Relaxed structures from a DFT study of a C vacancy near the interface of SiO2 on 4H-SiC(11-20)

They can include metastable forms and reference structures, such as a clean host or a free molecule. Learned potentials proposed many of the starting structures, and made any amorphous part.

A periodic cell (C79H4O57Si106, charge +4), relaxed in r2SCAN:
246
Lattice="10.6618 0 0 0 10.0772 0 0.455 0.5969 26.1351" pbc="T T T"
C 8.143 2.106 0.495
C 2.819 2.075 0.593
C 4.561 7.112 0.571
C 6.467 9.553 0.604
Si 2.828 0.209 0.67
Si 8.198 0.202 0.682
Si 1.025 2.621 0.724
Si 6.361 2.739 0.726
C 0.959 4.522 0.749
Si 4.579 5.204 0.664
Si 6.347 7.692 0.731
C 6.37 4.654 0.756
Si 9.963 5.311 0.824
C 9.995 7.207 0.762
Si 1.068 7.778 0.808
O 1.151 9.562 0.981
Si 9.035 2.719 2.129
Si 5.482 0.195 2.154
C 0.152 2.047 2.237
C 5.483 2.084 2.228
Si 3.71 2.704 2.18
C 3.7 4.596 2.205
Si 1.921 5.201 2.244
C 7.265 7.129 2.249
Si 3.716 7.739 2.212
C 3.698 9.642 2.184
C 9.069 9.666 2.228
Si 0.152 0.195 2.315
C 9.035 4.613 2.268
Si 7.26 5.242 2.3
C 1.94 7.112 2.269
Si 9.038 7.783 2.29
C 2.817 2.086 3.731
C 8.149 2.102 3.71
C 4.598 7.125 3.746
C 6.374 9.642 3.713
Si 2.828 0.195 3.762
Si 8.148 0.216 3.766
Si 1.04 2.707 3.783
Si 6.367 2.706 3.772
C 1.036 4.593 3.786
C 6.357 4.595 3.793
Si 4.584 5.224 3.765
Si 9.922 5.223 3.81
C 9.925 7.126 3.793
Si 1.045 7.738 3.814
Si 6.369 7.758 3.782
C 1.051 9.628 3.791
Si 0.145 0.193 5.33
Si 5.481 0.193 5.286
C 0.144 2.085 5.311
C 5.478 2.083 5.303
Si 3.702 2.709 5.29
Si 9.03 2.713 5.288
C 3.698 4.597 5.302
C 9.025 4.599 5.327
Si 1.925 5.223 5.326
Si 7.25 5.23 5.327
C 1.93 7.117 5.328
C 7.254 7.127 5.31
Si 3.704 7.746 5.301
Si 9.028 7.754 5.329
C 3.708 9.634 5.29
C 9.027 9.645 5.302
Si 2.811 0.19 6.838
Si 8.136 0.193 6.845
C 2.806 2.084 6.826
C 8.136 2.086 6.832
Si 6.362 2.709 6.846
Si 4.586 5.229 6.844
C 4.59 7.122 6.833
Si 6.363 7.75 6.847
C 6.362 9.637 6.831
Si 1.03 2.71 6.855
C 1.031 4.596 6.861
C 6.36 4.596 6.858
Si 9.919 5.231 6.859
C 9.92 7.125 6.855
Si 1.036 7.747 6.862
C 1.034 9.636 6.855
Si 10.799 0.192 8.394
C 5.464 2.081 8.387
C 10.795 2.086 8.399
Si 3.687 2.708 8.366
Si 9.023 2.711 8.377
C 3.696 4.595 8.384
C 9.026 4.597 8.393
Si 1.922 5.23 8.395
Si 7.255 5.232 8.386
C 1.926 7.124 8.393
C 7.256 7.123 8.381
Si 3.7 7.745 8.372
Si 9.032 7.75 8.391
C 3.695 9.633 8.377
C 9.023 9.638 8.383
Si 5.468 10.263 8.377
C 2.788 2.077 9.898
C 8.123 2.082 9.926
Si 1.015 2.714 9.938
Si 6.355 2.712 9.914
C 1.034 4.597 9.941
C 6.363 4.593 9.934
Si 4.588 5.229 9.916
Si 9.924 5.232 9.92
C 4.597 7.117 9.901
C 9.929 7.123 9.925
Si 6.372 7.744 9.914
Si 1.038 7.75 9.929
C 1.021 9.642 9.935
C 6.355 9.634 9.922
Si 2.797 10.261 9.915
Si 8.131 10.263 9.92
Si 3.663 2.707 11.413
C 7.288 7.117 11.447
Si 3.707 7.732 11.428
C 5.437 2.075 11.477
C 10.773 2.099 11.516
Si 9.005 2.716 11.453
C 3.7 4.584 11.461
C 9.039 4.596 11.464
Si 1.931 5.235 11.472
Si 7.27 5.228 11.451
C 1.936 7.125 11.462
Si 9.061 7.751 11.465
C 3.686 9.622 11.463
C 9.015 9.64 11.459
Si 5.45 10.256 11.456
Si 10.789 10.277 11.477
C 2.74 2.056 12.909
C 4.657 7.061 12.909
C 8.074 2.051 13.023
Si 6.348 2.719 12.956
C 6.375 4.573 13.027
Si 4.602 5.181 12.997
Si 9.956 5.254 12.983
C 9.96 7.135 13.015
Si 6.403 7.738 12.962
Si 1.078 7.768 13.009
C 1.006 9.643 13.017
C 6.321 9.635 12.993
Si 8.105 10.232 12.998
Si 2.77 10.257 12.984
Si 1.006 2.756 13.058
C 1.089 4.646 13.053
Si 3.519 2.648 14.424
Si 3.885 7.677 14.423
Si 8.978 2.755 14.469
C 9.049 4.628 14.493
Si 7.306 5.299 14.51
C 7.267 7.155 14.516
C 2.094 7.253 14.534
C 3.714 9.577 14.522
C 8.994 9.572 14.485
Si 10.708 10.238 14.524
C 10.728 2.056 14.594
C 3.732 4.518 14.594
Si 1.99 5.356 14.602
Si 9.033 7.712 14.55
Si 5.531 10.182 14.603
C 5.335 2.011 14.683
H 8.515 9.958 15.393
H 2.877 2.101 15.64
O 0.976 5.093 15.834
O 4.762 7.254 15.754
O 3.078 9.523 15.798
O 5.521 2.676 15.856
O 6.438 4.957 15.861
Si 10.025 5.331 15.947
O 9.714 6.942 15.87
O 6.228 9.435 15.868
O 0.58 9.51 15.88
O 8.463 2.35 15.982
O 0.347 2.456 15.984
Si 4.96 4.33 16.013
Si 6.313 7.784 16.005
Si 1.781 8.437 15.985
Si 9.698 2.81 16.975
O 9.619 4.43 17.237
O 1.668 7.605 17.336
O 4.309 4.58 17.436
O 6.929 7.41 17.442
O 9.709 2.046 18.355
Si 7.115 8.089 18.923
Si 4.508 4.227 19.01
Si 1.704 7.743 18.952
O 8.569 8.812 18.961
O 5.808 9.038 19.088
O 4.009 2.73 19.243
O 3.288 7.947 19.224
O 6.079 4.302 19.344
O 0.603 8.871 19.34
O 3.612 10.362 19.585
O 1.342 6.407 19.796
Si 4.367 8.982 19.823
Si 9.291 2.06 19.92
O 3.676 5.228 19.931
Si 9.802 9.152 19.975
O 7.735 2.414 20.106
Si 3.26 1.694 20.206
O 1.681 2.009 20.207
O 7.089 7.06 20.156
O 9.641 0.596 20.462
Si 6.848 3.651 20.616
O 10.114 3.14 20.788
Si 2.387 5.665 20.8
Si 0.96 2.944 21.306
O 7.68 4.831 21.325
O 9.679 8.309 21.353
O 4.593 8.621 21.384
O 1.668 4.385 21.457
Si 7.044 6.288 21.569
O 5.787 3.186 21.723
O 3.685 1.726 21.768
O 2.92 6.631 21.999
O 5.531 6.275 22.159
Si 4.33 7.35 22.342
Si 4.966 2.157 22.623
O 7.927 6.982 22.74
Si 8.901 8.264 22.737
O 1.034 2.219 22.774
O 5.87 0.87 22.962
O 8.011 9.545 23.16
Si 7.164 0.638 23.876
O 8.079 1.977 23.933
O 4.35 7.926 23.869
O 4.535 2.839 24.023
O 9.957 8.02 23.97
Si 0.891 3.049 24.139
O 10.086 3.718 24.063
O 2.224 3.979 24.351
O 7.663 4.547 24.413
Si 8.682 3.25 24.713
Si 3.652 3.633 25.087
Si 3.924 8.424 25.317
Si 9.5 8.389 25.447
O 6.488 10.414 25.362
O 4.325 5.066 25.51
Si 7.872 5.756 25.477
O 3.765 10.063 25.497
O 0.819 2.331 25.614
O 7.84 7.585 25.578
O 2.358 7.981 25.616
O 9.327 9.999 25.578
H 6.047 2.898 25.695
O 9.47 5.651 25.664
H 1.898 5.521 25.989

A periodic cell (C79H4O57Si106, charge -3, net moment 1 μB), relaxed in r2SCAN:
246
Lattice="10.6618 0 0 0 10.0772 0 0.455 0.5969 26.1351" pbc="T T T"
C 8.124 2.106 0.512
C 2.854 2.135 0.602
C 6.465 9.518 0.605
Si 8.189 0.197 0.685
Si 4.584 5.217 0.718
C 4.581 7.108 0.659
C 9.96 7.15 0.721
Si 6.369 7.626 0.67
Si 1.04 7.813 0.697
Si 1.041 2.633 0.771
Si 6.35 2.72 0.772
C 0.923 4.521 0.752
C 6.345 4.595 0.811
Si 9.91 5.317 0.791
Si 2.665 0.24 0.858
Si 0.401 0.079 2.142
Si 9.061 2.697 2.137
Si 5.492 0.147 2.166
C 0.16 2.025 2.245
Si 3.723 2.698 2.194
C 3.694 4.584 2.23
Si 1.909 5.22 2.235
C 7.285 7.102 2.225
Si 3.713 7.732 2.245
Si 9.07 7.77 2.217
C 9.12 9.656 2.176
C 5.488 2.041 2.254
C 9.037 4.589 2.271
Si 7.268 5.217 2.307
C 1.95 7.117 2.266
C 3.735 9.625 2.258
Si 8.211 0.181 3.72
C 2.83 2.063 3.741
C 8.169 2.073 3.709
C 6.421 9.613 3.713
Si 2.855 0.165 3.794
Si 1.043 2.675 3.77
Si 6.386 2.672 3.776
C 1.046 4.573 3.785
C 6.367 4.566 3.805
Si 4.594 5.206 3.779
Si 9.936 5.21 3.794
C 4.621 7.101 3.768
C 9.942 7.113 3.766
Si 1.067 7.732 3.786
Si 6.398 7.73 3.759
C 1.099 9.607 3.809
Si 0.181 0.162 5.306
Si 5.52 0.155 5.284
C 5.499 2.049 5.299
C 0.164 2.057 5.311
Si 3.718 2.676 5.294
Si 9.052 2.682 5.282
C 3.715 4.566 5.311
C 9.046 4.571 5.318
Si 1.939 5.197 5.322
Si 7.269 5.199 5.328
C 1.951 7.088 5.322
C 7.281 7.095 5.298
Si 3.728 7.717 5.311
Si 9.059 7.725 5.302
C 3.747 9.606 5.318
C 9.062 9.615 5.284
Si 8.172 0.156 6.83
C 2.829 2.049 6.828
C 8.162 2.051 6.82
Si 6.383 2.669 6.84
C 4.616 7.086 6.838
C 9.945 7.091 6.839
Si 6.393 7.712 6.84
C 6.398 9.599 6.824
Si 1.051 2.672 6.858
C 1.052 4.561 6.856
C 6.382 4.56 6.852
Si 4.606 5.191 6.856
Si 9.939 5.194 6.856
Si 1.062 7.714 6.856
C 1.061 9.603 6.851
Si 2.841 10.232 6.854
C 0.163 2.047 8.395
C 5.493 2.04 8.355
Si 3.713 2.662 8.384
Si 9.048 2.666 8.38
C 3.717 4.554 8.384
C 9.049 4.556 8.381
Si 1.942 5.186 8.402
Si 7.272 5.186 8.394
C 1.948 7.084 8.387
C 7.282 7.081 8.369
Si 3.727 7.707 8.382
Si 9.057 7.708 8.383
C 3.722 9.595 8.386
C 9.055 9.597 8.368
Si 0.17 10.229 8.396
Si 5.5 10.224 8.376
C 2.823 2.039 9.904
C 8.155 2.037 9.902
Si 6.37 2.656 9.91
C 6.382 4.547 9.913
C 1.053 4.553 9.934
Si 4.604 5.174 9.939
Si 9.939 5.178 9.926
C 4.616 7.073 9.897
C 9.951 7.075 9.911
Si 1.062 7.708 9.933
Si 6.394 7.699 9.915
C 1.052 9.598 9.93
C 6.382 9.585 9.905
Si 2.833 10.228 9.944
Si 8.157 10.219 9.914
Si 1.052 2.661 9.96
C 5.485 2.035 11.402
C 9.046 4.538 11.447
C 7.307 7.049 11.427
Si 3.729 7.699 11.438
C 9.049 9.585 11.439
C 10.814 2.055 11.511
Si 3.699 2.638 11.491
Si 9.037 2.646 11.463
C 3.71 4.534 11.461
Si 1.948 5.179 11.485
Si 7.262 5.154 11.469
C 1.95 7.079 11.458
Si 9.071 7.699 11.455
C 3.711 9.584 11.477
Si 5.481 10.227 11.466
Si 10.824 10.238 11.482
C 4.667 7 12.887
Si 6.407 7.675 12.944
C 2.818 2.047 12.98
C 8.11 1.994 12.967
Si 6.312 2.591 13.029
C 6.369 4.507 12.997
C 1.074 4.592 13.041
Si 4.591 5.117 13.028
Si 9.945 5.181 12.974
C 9.965 7.072 13
Si 1.089 7.729 13.014
C 6.365 9.536 12.959
C 1.036 9.603 13.013
Si 8.108 10.175 12.976
Si 2.822 10.279 13.047
Si 1.116 2.685 13.089
C 5.445 1.884 14.382
Si 8.966 2.667 14.44
Si 3.865 7.647 14.381
C 9.013 4.552 14.487
Si 7.219 5.181 14.525
C 7.262 7.06 14.509
C 2.07 7.182 14.531
Si 9.014 7.643 14.522
C 3.762 9.472 14.503
C 9.012 9.501 14.465
Si 5.502 10.221 14.532
Si 10.72 10.185 14.505
C 10.731 2.004 14.581
C 3.694 4.565 14.609
Si 1.985 5.297 14.574
Si 3.835 2.567 14.9
H 8.503 9.89 15.354
H 2.735 1.768 15.478
O 4.776 7.197 15.707
O 0.948 5.028 15.812
O 6.237 9.402 15.808
O 6.339 4.797 15.856
Si 10.005 5.267 15.902
O 9.695 6.879 15.861
Si 6.298 7.779 15.936
O 3.125 9.376 15.862
O 0.603 9.458 15.867
O 8.477 2.28 15.987
O 0.362 2.393 15.996
Si 1.805 8.373 15.957
Si 4.738 4.54 16.17
O 4.388 3.021 16.526
Si 9.716 2.769 16.931
O 9.611 4.388 17.228
O 6.906 7.427 17.422
O 1.612 7.592 17.368
O 4.346 5.307 17.583
O 9.752 2.052 18.357
Si 1.619 7.888 18.943
Si 7.059 8.123 18.873
Si 4.47 4.597 19.014
O 8.471 8.928 18.965
O 5.754 9.052 19.076
O 3.768 3.178 19.295
O 3.126 8.346 19.257
O 0.465 8.97 19.301
O 6.036 4.409 19.363
O 3.923 0.636 19.601
Si 4.349 9.194 19.841
Si 9.304 2.16 19.894
O 1.361 6.588 19.893
O 7.76 2.57 20.038
Si 9.693 9.255 19.986
O 3.784 5.59 20.088
O 7.074 7.126 20.142
O 1.678 2.029 20.243
Si 3.293 1.958 20.2
O 9.563 0.698 20.499
Si 6.837 3.758 20.596
O 10.145 3.238 20.758
Si 2.413 5.848 20.888
Si 0.983 3.034 21.308
O 7.652 4.935 21.325
O 1.72 4.478 21.399
O 9.6 8.411 21.355
O 4.517 8.764 21.397
Si 7.033 6.399 21.58
O 5.848 3.228 21.729
O 3.668 1.968 21.781
O 2.886 6.78 22.141
O 5.525 6.451 22.184
Si 4.319 7.518 22.419
Si 4.976 2.267 22.659
O 7.962 7.036 22.726
O 1.031 2.323 22.77
Si 8.871 8.357 22.79
O 5.812 0.94 22.998
O 7.917 9.615 23.104
Si 7.12 0.681 23.922
O 8.014 2.037 23.934
O 4.389 8.102 23.923
O 9.992 8.181 23.926
O 4.566 2.972 24.036
O 10.051 3.711 24.066
Si 0.882 3.1 24.18
O 2.234 4.013 24.347
O 7.595 4.558 24.42
Si 8.637 3.292 24.761
Si 3.657 3.696 25.144
Si 3.917 8.379 25.447
Si 10.235 8.869 25.366
O 6.437 10.435 25.381
O 4.331 5.136 25.52
Si 7.777 5.78 25.507
O 7.473 7.406 25.469
O 1.038 9.501 25.546
O 9.223 10.146 25.462
O 0.831 2.372 25.628
H 6.035 2.879 25.742
O 9.38 5.578 25.677
O 2.525 7.603 25.748
O 3.621 9.987 25.705
H 1.881 5.537 26.015

A periodic cell (C79H4O57Si106, charge -1, net moment 1 μB), relaxed in r2SCAN:
246
Lattice="10.6618 0 0 0 10.0772 0 0.455 0.5969 26.1351" pbc="T T T"
C 8.165 2.109 0.508
Si 1.273 7.807 0.516
C 2.857 2.094 0.618
C 6.545 9.52 0.589
Si 2.878 0.213 0.721
Si 8.275 0.189 0.659
Si 4.62 5.208 0.727
C 4.593 7.095 0.662
C 10.107 7.22 0.743
Si 6.387 7.631 0.658
Si 1.059 2.642 0.768
Si 6.386 2.727 0.771
C 0.975 4.538 0.757
C 6.384 4.601 0.818
Si 9.972 5.369 0.804
O 1.281 9.689 1.084
Si 9.072 2.737 2.139
Si 5.548 0.166 2.163
Si 3.748 2.704 2.21
C 3.723 4.588 2.24
C 1.98 7.137 2.25
C 7.327 7.124 2.215
Si 9.122 7.774 2.224
C 3.775 9.645 2.219
C 9.137 9.665 2.211
Si 0.224 0.202 2.336
C 0.183 2.064 2.265
C 5.515 2.057 2.256
C 9.079 4.624 2.277
Si 1.949 5.247 2.254
Si 7.301 5.239 2.312
Si 3.742 7.734 2.254
C 2.847 2.08 3.749
C 8.187 2.099 3.713
C 6.44 9.632 3.724
Si 2.879 0.179 3.778
Si 8.216 0.205 3.751
Si 1.072 2.719 3.798
Si 6.406 2.7 3.782
C 1.073 4.603 3.798
C 6.398 4.591 3.813
Si 4.625 5.227 3.784
Si 9.96 5.237 3.811
C 4.657 7.122 3.773
C 9.968 7.135 3.786
Si 1.097 7.742 3.777
Si 6.433 7.747 3.761
C 1.099 9.634 3.822
Si 0.187 0.195 5.333
Si 5.526 0.186 5.292
C 0.179 2.088 5.324
C 5.514 2.079 5.311
Si 3.737 2.706 5.3
Si 9.066 2.714 5.291
C 3.735 4.595 5.318
C 9.066 4.6 5.332
Si 1.963 5.234 5.332
Si 7.29 5.23 5.338
C 1.969 7.123 5.328
C 7.3 7.123 5.309
Si 3.745 7.748 5.306
Si 9.072 7.756 5.319
C 3.756 9.633 5.309
C 9.074 9.645 5.304
Si 2.854 0.186 6.844
Si 8.177 0.181 6.842
C 2.838 2.082 6.834
C 8.168 2.082 6.832
C 4.63 7.12 6.846
Si 6.41 7.749 6.843
C 6.402 9.635 6.838
Si 1.062 2.71 6.863
Si 6.393 2.705 6.853
C 1.07 4.597 6.867
C 6.397 4.594 6.867
Si 4.622 5.228 6.857
Si 9.955 5.231 6.863
C 9.961 7.124 6.856
Si 1.076 7.748 6.86
C 1.072 9.637 6.868
C 0.163 2.085 8.403
C 5.496 2.081 8.391
Si 3.72 2.704 8.375
Si 9.051 2.708 8.382
C 3.728 4.592 8.393
C 9.06 4.596 8.394
Si 1.955 5.228 8.402
Si 7.285 5.229 8.399
C 1.957 7.121 8.398
C 7.288 7.121 8.386
Si 3.731 7.745 8.377
Si 9.062 7.752 8.384
C 3.727 9.631 8.385
C 9.056 9.638 8.387
Si 0.166 10.267 8.4
Si 5.499 10.265 8.373
C 2.818 2.072 9.903
C 8.15 2.082 9.923
Si 1.044 2.707 9.949
Si 6.375 2.704 9.937
C 1.061 4.594 9.944
C 6.394 4.591 9.938
Si 4.617 5.221 9.928
Si 9.947 5.227 9.926
C 4.625 7.113 9.904
C 9.955 7.121 9.927
Si 1.067 7.749 9.93
Si 6.399 7.745 9.916
C 1.046 9.639 9.942
C 6.379 9.635 9.924
Si 2.824 10.252 9.92
Si 8.158 10.263 9.918
Si 3.694 2.695 11.433
C 7.305 7.119 11.449
Si 3.728 7.731 11.423
C 5.47 2.082 11.483
C 10.798 2.097 11.515
Si 9.029 2.707 11.462
C 3.721 4.577 11.463
C 9.06 4.595 11.462
Si 1.955 5.227 11.479
Si 7.283 5.224 11.468
C 1.953 7.119 11.466
Si 9.074 7.752 11.462
C 3.704 9.619 11.463
C 9.032 9.637 11.461
Si 5.468 10.266 11.459
Si 10.806 10.275 11.473
C 2.755 2.05 12.914
C 4.669 7.05 12.9
C 8.105 2.062 13
Si 6.35 2.702 13.041
C 6.397 4.585 13.027
Si 4.616 5.173 13.005
Si 9.966 5.246 12.977
C 9.969 7.128 13.014
Si 1.088 7.759 13.012
Si 6.405 7.754 12.955
C 1.017 9.636 13.018
C 6.328 9.643 12.996
Si 2.785 10.248 12.99
Si 8.105 10.238 12.991
Si 1.038 2.741 13.066
C 1.099 4.637 13.055
Si 3.584 2.607 14.436
Si 8.989 2.745 14.45
Si 3.862 7.694 14.386
C 9.048 4.625 14.49
Si 7.293 5.311 14.51
C 2.083 7.22 14.534
C 7.271 7.171 14.514
Si 9.032 7.716 14.536
C 3.734 9.536 14.484
C 9.004 9.572 14.478
Si 10.714 10.232 14.517
C 5.371 2.052 14.569
C 10.735 2.051 14.599
C 3.736 4.511 14.591
Si 2.004 5.339 14.6
Si 5.463 10.234 14.579
H 8.511 9.953 15.381
H 2.884 2.094 15.631
O 4.747 7.265 15.727
O 0.973 5.068 15.834
O 3.075 9.487 15.816
O 6.2 9.472 15.844
O 5.475 2.705 15.891
O 6.43 5.019 15.875
Si 10.027 5.325 15.923
O 9.708 6.936 15.869
O 0.575 9.485 15.876
O 0.348 2.436 16.017
O 8.46 2.354 15.975
Si 4.982 4.295 15.996
Si 6.277 7.824 15.964
Si 1.795 8.421 15.959
Si 9.69 2.816 16.958
O 9.616 4.437 17.233
O 1.649 7.616 17.344
O 4.303 4.606 17.424
O 6.845 7.47 17.444
O 9.669 2.082 18.367
Si 1.625 7.747 18.946
Si 7.004 8.096 18.932
Si 4.464 4.25 18.983
O 8.456 8.823 19.014
O 5.711 9.05 19.169
O 3.93 2.769 19.274
O 6.032 4.297 19.344
O 3.184 7.986 19.315
O 0.492 8.843 19.342
O 3.569 10.393 19.653
O 1.277 6.389 19.77
Si 9.254 2.079 19.925
O 3.639 5.264 19.913
Si 4.28 8.996 19.92
Si 9.707 9.145 20.01
O 7.703 2.45 20.128
O 6.939 7.026 20.129
Si 3.218 1.73 20.257
O 1.63 2 20.254
O 9.589 0.608 20.454
Si 6.795 3.676 20.629
O 10.074 3.144 20.817
Si 2.34 5.679 20.78
Si 0.916 2.95 21.348
O 7.586 4.876 21.348
O 1.637 4.388 21.432
O 9.587 8.317 21.381
O 4.48 8.645 21.488
Si 6.909 6.323 21.583
O 5.723 3.202 21.712
O 3.647 1.766 21.815
O 2.815 6.644 21.995
O 5.401 6.298 22.192
Si 4.197 7.366 22.455
Si 4.943 2.187 22.666
O 7.778 7.067 22.699
O 1.014 2.25 22.812
Si 8.8 8.296 22.789
O 5.865 0.918 22.983
O 7.995 9.649 23.102
Si 7.178 0.706 23.9
O 8.072 2.061 23.912
O 4.546 2.892 24.048
O 4.114 7.863 23.989
O 9.831 7.995 23.967
O 10.094 3.752 24.083
Si 0.897 3.084 24.191
O 2.253 3.992 24.354
O 7.648 4.582 24.43
Si 8.677 3.311 24.756
Si 3.671 3.662 25.147
O 1.215 9.072 25.109
Si 10.314 8.763 25.294
O 6.542 10.472 25.373
O 4.347 5.092 25.547
Si 7.817 5.8 25.519
O 7.478 7.415 25.463
Si 3.815 8.363 25.522
O 3.829 10.053 25.55
O 9.463 10.154 25.503
O 0.841 2.37 25.647
H 6.067 2.892 25.739
O 9.421 5.643 25.709
H 1.936 5.533 26.008

A periodic cell (C79H4O57Si106, charge -3, net moment 1 μB), relaxed in r2SCAN:
246
Lattice="10.6618 0 0 0 10.0772 0 0.455 0.5969 26.1351" pbc="T T T"
Si 1.371 7.497 0.384
C 8.172 2.109 0.508
C 2.868 2.117 0.602
C 6.567 9.518 0.596
Si 2.839 0.219 0.708
Si 8.298 0.189 0.659
Si 4.62 5.232 0.728
C 4.63 7.111 0.664
C 10.092 7.183 0.731
Si 6.411 7.628 0.667
Si 1.056 2.621 0.774
Si 6.391 2.724 0.77
C 0.956 4.494 0.774
C 6.382 4.598 0.816
Si 9.964 5.345 0.804
O 1.26 9.882 1.071
Si 9.073 2.732 2.143
Si 5.549 0.151 2.161
C 5.521 2.044 2.25
Si 3.752 2.7 2.193
C 3.73 4.581 2.237
Si 1.947 5.218 2.249
C 1.992 7.094 2.23
C 7.339 7.114 2.221
Si 3.734 7.735 2.219
Si 9.141 7.761 2.207
C 3.771 9.642 2.207
C 9.149 9.659 2.214
Si 0.242 0.213 2.315
C 0.169 2.071 2.282
C 9.069 4.61 2.28
Si 7.302 5.231 2.309
Si 8.22 0.184 3.746
C 2.854 2.069 3.739
C 8.191 2.079 3.714
Si 1.106 7.721 3.743
C 6.445 9.614 3.718
Si 2.884 0.171 3.765
Si 1.076 2.702 3.8
Si 6.41 2.682 3.777
C 1.077 4.577 3.802
C 6.399 4.574 3.807
Si 4.626 5.215 3.778
Si 9.969 5.217 3.803
C 4.658 7.111 3.757
C 9.98 7.115 3.771
Si 6.436 7.728 3.753
C 1.105 9.616 3.808
Si 0.205 0.162 5.331
Si 5.54 0.161 5.282
C 0.191 2.058 5.324
C 5.524 2.054 5.298
Si 3.745 2.683 5.294
Si 9.078 2.687 5.289
C 3.744 4.572 5.312
C 9.075 4.575 5.324
Si 1.97 5.208 5.326
Si 7.298 5.203 5.331
C 1.98 7.099 5.305
C 7.313 7.099 5.298
Si 3.758 7.72 5.296
Si 9.09 7.727 5.304
C 3.765 9.611 5.298
C 9.086 9.618 5.296
Si 2.867 0.158 6.847
Si 8.194 0.158 6.839
C 2.855 2.053 6.827
C 8.187 2.053 6.824
Si 6.408 2.674 6.842
C 4.642 7.091 6.832
C 9.974 7.094 6.841
Si 1.092 7.715 6.85
Si 6.42 7.714 6.838
C 6.419 9.602 6.822
Si 1.079 2.678 6.866
C 1.081 4.567 6.861
C 6.41 4.564 6.854
Si 4.633 5.195 6.856
Si 9.968 5.197 6.861
C 1.089 9.604 6.859
C 0.189 2.049 8.399
C 5.518 2.042 8.356
Si 3.739 2.665 8.384
Si 9.074 2.668 8.384
C 3.744 4.556 8.384
C 9.076 4.558 8.384
Si 1.97 5.189 8.406
Si 7.298 5.188 8.396
C 1.976 7.086 8.385
C 7.308 7.083 8.368
Si 3.754 7.709 8.377
Si 9.084 7.71 8.385
C 3.748 9.597 8.38
C 9.08 9.598 8.372
Si 0.196 10.231 8.402
Si 5.525 10.226 8.377
C 2.849 2.039 9.903
C 8.18 2.037 9.905
Si 6.396 2.656 9.912
C 6.407 4.548 9.914
C 1.079 4.554 9.937
Si 4.63 5.175 9.939
Si 9.965 5.179 9.93
C 4.641 7.074 9.893
C 9.977 7.075 9.913
Si 1.087 7.708 9.934
Si 6.419 7.699 9.914
C 1.077 9.598 9.933
C 6.408 9.586 9.905
Si 2.858 10.229 9.941
Si 8.182 10.22 9.918
Si 1.078 2.662 9.963
C 5.51 2.034 11.402
C 7.331 7.048 11.426
Si 3.753 7.698 11.434
C 9.074 9.584 11.442
C 10.838 2.054 11.512
Si 3.725 2.637 11.49
Si 9.062 2.646 11.465
C 3.735 4.533 11.459
C 9.071 4.537 11.45
Si 1.973 5.179 11.488
Si 7.287 5.153 11.471
C 1.974 7.079 11.461
Si 9.095 7.698 11.459
C 3.736 9.583 11.474
Si 5.506 10.227 11.466
Si 10.849 10.237 11.485
C 4.689 6.998 12.882
Si 6.431 7.672 12.944
C 2.842 2.045 12.976
C 8.134 1.991 12.968
Si 6.337 2.589 13.03
C 6.393 4.505 12.998
C 1.098 4.592 13.044
Si 4.614 5.114 13.027
Si 9.969 5.18 12.978
C 9.987 7.07 13.005
Si 1.111 7.727 13.02
C 6.391 9.533 12.958
C 1.06 9.601 13.015
Si 8.134 10.172 12.979
Si 2.846 10.277 13.044
Si 1.141 2.683 13.089
C 5.47 1.879 14.383
Si 8.992 2.663 14.44
Si 3.882 7.646 14.373
C 9.036 4.548 14.491
Si 7.241 5.175 14.528
C 7.284 7.054 14.509
C 2.091 7.182 14.541
Si 9.036 7.639 14.528
C 3.786 9.471 14.497
C 9.037 9.497 14.47
Si 5.527 10.216 14.532
Si 10.746 10.181 14.509
C 10.757 2.001 14.579
C 3.716 4.558 14.604
Si 2.009 5.296 14.579
Si 3.857 2.561 14.898
H 8.527 9.887 15.358
H 2.755 1.763 15.473
O 4.788 7.189 15.693
O 0.972 5.028 15.817
O 6.256 9.39 15.807
O 6.356 4.791 15.857
Si 10.027 5.26 15.907
O 9.716 6.873 15.868
Si 6.307 7.766 15.93
O 3.156 9.384 15.856
O 0.63 9.456 15.872
O 8.504 2.272 15.987
O 0.39 2.391 15.993
Si 1.841 8.38 15.973
Si 4.754 4.532 16.166
O 4.406 3.013 16.526
Si 9.744 2.756 16.931
O 9.637 4.375 17.232
O 6.882 7.387 17.417
O 1.684 7.634 17.408
O 4.328 5.312 17.556
O 9.787 2.025 18.349
Si 6.831 8.07 18.881
Si 4.407 4.642 19.008
Si 1.414 7.928 18.965
O 5.391 8.785 18.976
O 10.759 8.847 19.138
O 8.119 9.044 19.063
O 3.709 3.225 19.323
O 5.966 4.463 19.389
O 2.728 8.654 19.524
O 4.088 0.708 19.736
Si 9.279 2.154 19.867
O 7.756 2.653 19.934
O 1.226 6.588 19.875
Si 4.173 9.197 19.934
O 3.674 5.682 20.009
Si 9.444 9.24 19.979
Si 3.306 1.992 20.25
O 6.908 7.094 20.158
O 1.685 1.966 20.261
O 9.457 0.689 20.494
Si 6.816 3.782 20.57
O 10.132 3.195 20.757
Si 2.306 5.857 20.846
Si 0.97 2.993 21.298
O 1.686 4.449 21.341
O 9.445 8.381 21.342
O 7.585 4.958 21.353
O 4.442 8.716 21.461
Si 6.876 6.387 21.603
O 5.87 3.163 21.69
O 3.621 2.067 21.846
O 2.747 6.759 22.127
O 5.366 6.37 22.207
Si 4.18 7.464 22.473
Si 4.972 2.295 22.678
O 7.746 7.096 22.745
O 1.021 2.319 22.777
Si 8.754 8.34 22.801
O 5.784 0.957 23.032
O 7.925 9.674 23.123
Si 7.12 0.735 23.916
O 8.042 2.07 23.923
O 9.84 8.068 23.936
O 4.203 7.985 23.994
O 4.629 3.038 24.052
O 10.077 3.755 24.058
Si 0.898 3.122 24.172
O 2.262 4.018 24.331
O 7.633 4.585 24.425
Si 8.671 3.319 24.755
Si 3.673 3.713 25.15
O 1.267 9.011 25.114
Si 10.356 8.762 25.307
O 6.537 10.478 25.398
Si 7.817 5.796 25.519
O 7.506 7.413 25.472
Si 3.862 8.438 25.536
O 3.863 10.133 25.519
O 9.516 10.164 25.518
O 0.837 2.402 25.621
O 4.332 5.148 25.552
H 6.074 2.892 25.74
O 9.419 5.6 25.703
H 1.92 5.503 26.034
